Relaxed structures: Ru(0001) on MgTiO3(0001) (ilmenite structure)

The metal film is strained to fit the substrate, and the learned potential PET-MAD placed it. DFT then relaxed the substrate's upper half and the film's two nearest planes, with the rest of the film rigid.

The interface (16 Mg, 48 O, 52 Ru and 16 Ti atoms), relaxed in r2SCAN+rVV10:
132
Lattice="10.0866 0 0 5.0433 8.7353 0 0 0 26.972" pbc="T T F"
Mg 2.519 1.453 5.5
Mg 7.562 1.453 5.5
Mg 5.041 5.821 5.5
Mg 10.084 5.821 5.5
O 5.7 1.501 5.789
O 10.744 1.501 5.789
O 3.491 3.042 5.79
O 8.534 3.042 5.79
O 5.932 4.185 5.789
O 10.975 4.185 5.789
O 8.222 5.869 5.789
O 13.265 5.869 5.789
O 6.013 7.41 5.79
O 11.056 7.41 5.79
O 8.453 8.553 5.789
O 13.497 8.553 5.789
Ti 2.52 4.366 6.62
Ti 7.563 4.366 6.62
Ti 5.041 8.733 6.62
Ti 10.085 8.733 6.62
Ti 5.042 2.91 7.114
Ti 10.085 2.91 7.114
Ti 7.563 7.278 7.114
Ti 12.607 7.278 7.114
O 4.322 1.392 7.987
O 9.365 1.392 7.987
O 6.716 3.046 7.987
O 11.76 3.046 7.987
O 4.088 4.293 7.987
O 9.131 4.293 7.987
O 6.844 5.76 7.987
O 11.887 5.76 7.987
O 9.238 7.413 7.987
O 14.281 7.413 7.987
O 6.609 8.661 7.987
O 11.653 8.661 7.987
Mg 2.522 1.456 8.915
Mg 7.565 1.456 8.915
Mg 5.043 5.824 8.915
Mg 10.086 5.824 8.915
Mg 0 0 9.457
Mg 5.04 0.04 9.464
Mg 7.531 4.345 9.464
Mg 2.558 4.35 9.464
O 6.07 1.579 10.38
O 3.376 2.688 10.38
O 8.527 2.826 10.43
O 5.683 4.467 10.38
O 13.463 5.971 10.43
O 8.271 8.673 10.43
O 8.313 0.127 10.451
O 0.997 1.471 10.451
O 10.914 4.451 10.487
O 8.484 5.793 10.488
O 5.82 7.136 10.451
O 10.862 7.227 10.488
Ti 5.043 2.911 11.282
Ti 10.178 2.856 11.331
Ti 7.471 7.228 11.331
Ti 12.611 7.386 11.332
Ti 10.087 5.824 11.713
Ti 2.64 1.363 11.782
Ti 7.586 1.604 11.782
Ti 4.905 5.767 11.783
O 4.317 1.465 12.497
O 6.659 3.005 12.496
O 4.154 4.264 12.497
O 6.975 0.144 12.687
O 9.258 1.717 12.679
O 1.681 2.623 12.686
O 9.753 4.284 12.738
O 6.475 5.968 12.686
O 11.587 6.304 12.738
O 8.921 6.882 12.738
O 14.058 7.159 12.68
O 6.946 8.594 12.679
Mg 0.001 0 12.941
Mg 12.317 4.448 12.935
Mg 7.78 4.58 12.935
Mg 10.163 8.443 12.934
Ru 6.984 0.822 15.108
Ru 9.611 1.663 15.098
Ru 2.268 2.277 15.109
Ru 10.341 4.233 15.109
Ru 5.887 5.634 15.109
Ru 8.587 6.4 15.108
Ru 11.34 6.836 15.108
Ru 13.931 7.489 15.097
Ru 6.725 8.317 15.097
Ru 5.046 2.911 15.171
Ru 4.231 0.311 15.259
Ru 7.706 3.506 15.259
Ru 3.203 4.917 15.258
Ru 0.003 -0.001 17.097
Ru 10.84 2.688 17.119
Ru 8.91 4.736 17.146
Ru 11.621 5.345 17.145
Ru 6.999 6.741 17.119
Ru 9.737 7.388 17.145
Ru 12.429 8.04 17.119
Ru 2.665 0.703 17.179
Ru 5.472 1.354 17.16
Ru 8.149 1.953 17.179
Ru 3.485 3.321 17.16
Ru 6.183 4.058 17.16
Ru 4.324 6.078 17.178
Ru 4.27 0.223 19.226
Ru 6.986 0.895 19.226
Ru 9.702 1.567 19.226
Ru 2.331 2.239 19.226
Ru 5.046 2.911 19.226
Ru 7.762 3.583 19.226
Ru 10.478 4.255 19.226
Ru 3.107 4.927 19.226
Ru 5.822 5.599 19.226
Ru 8.538 6.271 19.226
Ru 11.253 6.943 19.226
Ru 13.969 7.615 19.226
Ru 6.598 8.287 19.226
Ru 0.003 -0.001 21.354
Ru 2.719 0.671 21.354
Ru 5.434 1.343 21.354
Ru 8.15 2.015 21.354
Ru 10.865 2.687 21.354
Ru 3.495 3.359 21.354
Ru 6.21 4.031 21.354
Ru 8.926 4.703 21.354
Ru 11.641 5.375 21.354
Ru 4.27 6.047 21.354
Ru 6.986 6.719 21.354
Ru 9.702 7.391 21.354
Ru 12.417 8.063 21.354

The substrate's slab alone (16 Mg, 48 O and 16 Ti atoms), relaxed in r2SCAN+rVV10:
80
Lattice="10.0866 0 0 5.0433 8.7353 0 0 0 26.972" pbc="T T F"
Mg 2.519 1.453 5.5
Mg 7.562 1.453 5.5
Mg 5.041 5.821 5.5
Mg 10.084 5.821 5.5
O 5.7 1.501 5.789
O 10.744 1.501 5.789
O 3.491 3.042 5.79
O 8.534 3.042 5.79
O 5.932 4.185 5.789
O 10.975 4.185 5.789
O 8.222 5.869 5.789
O 13.265 5.869 5.789
O 6.013 7.41 5.79
O 11.056 7.41 5.79
O 8.453 8.553 5.789
O 13.497 8.553 5.789
Ti 2.52 4.366 6.62
Ti 7.563 4.366 6.62
Ti 5.041 8.733 6.62
Ti 10.085 8.733 6.62
Ti 5.042 2.91 7.114
Ti 10.085 2.91 7.114
Ti 7.563 7.278 7.114
Ti 12.607 7.278 7.114
O 4.322 1.392 7.987
O 9.365 1.392 7.987
O 6.716 3.046 7.987
O 11.76 3.046 7.987
O 4.088 4.293 7.987
O 9.131 4.293 7.987
O 6.844 5.76 7.987
O 11.887 5.76 7.987
O 9.238 7.413 7.987
O 14.281 7.413 7.987
O 6.609 8.661 7.987
O 11.653 8.661 7.987
Mg 2.522 1.456 8.915
Mg 7.565 1.456 8.915
Mg 5.043 5.824 8.915
Mg 10.086 5.824 8.915
Mg -0.001 0 9.464
Mg 5.043 0 9.464
Mg 2.521 4.367 9.464
Mg 7.564 4.367 9.464
O 3.244 0.061 10.415
O 8.287 0.061 10.415
O 0.952 1.526 10.415
O 5.995 1.526 10.414
O 3.366 2.779 10.414
O 8.41 2.779 10.414
O 5.766 4.429 10.415
O 10.809 4.429 10.415
O 3.474 5.894 10.415
O 8.517 5.894 10.414
O 5.888 7.146 10.414
O 10.931 7.146 10.414
Ti 5.042 2.911 11.287
Ti 10.086 2.911 11.287
Ti 7.564 7.279 11.287
Ti 12.607 7.279 11.287
Ti 2.52 1.455 11.784
Ti 7.564 1.455 11.784
Ti 5.042 5.823 11.784
Ti 10.085 5.823 11.784
O 4.152 1.636 12.611
O 9.195 1.636 12.611
O 6.592 2.777 12.611
O 11.635 2.777 12.611
O 4.383 4.32 12.611
O 9.426 4.32 12.611
O 6.673 6.004 12.611
O 11.717 6.004 12.611
O 9.113 7.145 12.611
O 14.156 7.145 12.611
O 6.905 8.687 12.611
O 11.948 8.687 12.611
Mg -0.001 -0.001 12.899
Mg 5.042 -0.001 12.899
Mg 2.521 4.367 12.899
Mg 7.564 4.367 12.899

The strained film alone (52 Ru atoms), relaxed in r2SCAN+rVV10:
52
Lattice="10.0866 0 0 5.0433 8.7353 0 0 0 26.972" pbc="T T F"
Ru 4.539 0.052 15.353
Ru 7.262 0.737 15.354
Ru 9.971 1.402 15.357
Ru 2.599 2.076 15.352
Ru 5.315 2.745 15.354
Ru 8.035 3.417 15.353
Ru 10.75 4.095 15.353
Ru 3.376 4.763 15.354
Ru 6.09 5.437 15.354
Ru 8.802 6.103 15.354
Ru 11.525 6.78 15.355
Ru 14.241 7.453 15.353
Ru 6.873 8.128 15.354
Ru 2.989 0.508 17.343
Ru 5.703 1.178 17.341
Ru 8.42 1.856 17.347
Ru 11.142 2.53 17.344
Ru 3.764 3.195 17.342
Ru 6.479 3.866 17.341
Ru 9.196 4.538 17.342
Ru 11.911 5.212 17.343
Ru 4.542 5.885 17.344
Ru 7.254 6.553 17.342
Ru 9.971 7.226 17.342
Ru 12.689 7.902 17.344
Ru 5.323 8.573 17.346
Ru 4.55 0.069 19.425
Ru 7.266 0.741 19.425
Ru 9.982 1.413 19.425
Ru 2.611 2.085 19.425
Ru 5.326 2.757 19.425
Ru 8.042 3.429 19.425
Ru 10.757 4.101 19.425
Ru 3.386 4.773 19.425
Ru 6.102 5.445 19.425
Ru 8.818 6.117 19.425
Ru 11.533 6.789 19.425
Ru 14.249 7.461 19.425
Ru 6.878 8.133 19.425
Ru 2.999 0.517 21.553
Ru 5.714 1.189 21.553
Ru 8.43 1.861 21.553
Ru 11.145 2.533 21.553
Ru 3.774 3.205 21.553
Ru 6.49 3.877 21.553
Ru 9.206 4.549 21.553
Ru 11.921 5.221 21.553
Ru 4.55 5.893 21.553
Ru 7.266 6.565 21.553
Ru 9.982 7.237 21.553
Ru 12.697 7.909 21.553
Ru 5.326 8.581 21.553
